Relaxed structures: β-Al1.25In0.25Ga0.5O3/β-AlIn0.25Ga0.75O3 on β-Al0.75Ga1.25O3(001)

Each layer is strained to the substrate's lattice, and an alloy is one ordered cell. In a superlattice, the layers' middles were held while the interfaces relaxed.

A superlattice of the two layers (Al23Ga12In5O60), relaxed in r2SCAN:
100
Lattice="12.086 0 0 0 2.991 0 5.3565 0 28.1891" pbc="T T T"
O 7.994 1.496 0.446
O 1.787 0 0.619
Ga 4.483 1.496 1.036
Al 10.816 0 1.21
O 5.491 0 1.345
O 11.719 1.496 1.467
In 7.565 0 1.8
Al 1.442 1.496 1.767
O 3.238 1.496 2.423
O 9.618 0 2.566
O 1.285 0 3.159
O 7.501 1.496 3.346
Al 3.101 0 3.752
Al 9.403 1.496 3.967
O 4.959 0 4.07
O 11.253 1.496 4.251
Ga 5.974 1.496 4.403
Al 12.15 0 4.511
O 2.786 1.496 4.872
O 9.132 0 5.088
O 6.66 1.496 6.066
O 12.538 0 6.252
Ga 3.147 1.496 6.66
Al 9.48 0 6.827
O 4.157 0 6.963
O 10.383 1.496 7.088
In 6.23 0 7.419
Al 12.192 1.496 7.397
O 1.903 1.496 8.045
O 8.283 0 8.183
O 12.037 0 8.78
O 6.167 1.496 8.964
Al 13.854 0 9.373
Al 8.069 1.496 9.585
O 3.626 0 9.686
O 9.919 1.496 9.867
Ga 4.639 1.496 10.016
Al 10.818 0 10.131
O 13.534 1.496 10.49
O 7.799 0 10.704
O 5.32 1.496 11.681
O 11.203 0 11.878
Ga 13.884 1.496 12.279
Al 8.152 0 12.438
O 2.806 0 12.584
O 9.049 1.496 12.711
In 4.877 0 13.03
Al 10.857 1.496 13.03
O 12.654 1.496 13.678
O 6.948 0 13.785
O 10.7 0 14.413
O 4.821 1.496 14.569
Al 12.523 0 15.008
Al 6.739 1.496 15.162
O 14.383 0 15.33
O 8.584 1.496 15.509
Ga 3.317 1.496 15.66
Al 9.488 0 15.774
O 12.199 1.496 16.121
O 6.428 0 16.257
O 3.988 1.496 17.336
O 9.898 0 17.516
Ga 12.526 1.496 17.917
Ga 6.757 0 18.061
O 13.533 0 18.223
O 7.757 1.496 18.368
In 15.59 0 18.688
Al 9.541 1.496 18.673
O 11.316 1.496 19.333
O 5.547 0 19.489
O 9.361 0 20.065
O 15.533 1.496 20.229
Al 11.171 0 20.666
Al 5.368 1.496 20.84
O 13.023 0 20.989
O 7.222 1.496 21.162
Ga 14.037 1.496 21.323
Al 8.135 0 21.419
O 10.846 1.496 21.778
O 5.056 0 21.932
O 14.712 1.496 22.997
O 8.539 0 23.17
Ga 11.168 1.496 23.574
Ga 5.401 0 23.728
O 12.181 0 23.881
O 6.402 1.496 24.019
Al 8.183 1.496 24.327
In 14.244 0 24.353
O 9.956 1.496 24.988
O 16.276 0 25.162
O 8.003 0 25.719
O 14.183 1.496 25.903
Al 9.809 0 26.32
Al 16.09 1.496 26.54
O 11.659 0 26.633
O 5.863 1.496 26.801
Ga 12.668 1.496 26.969
Al 6.766 0 27.057
O 9.49 1.496 27.435
O 15.819 0 27.662
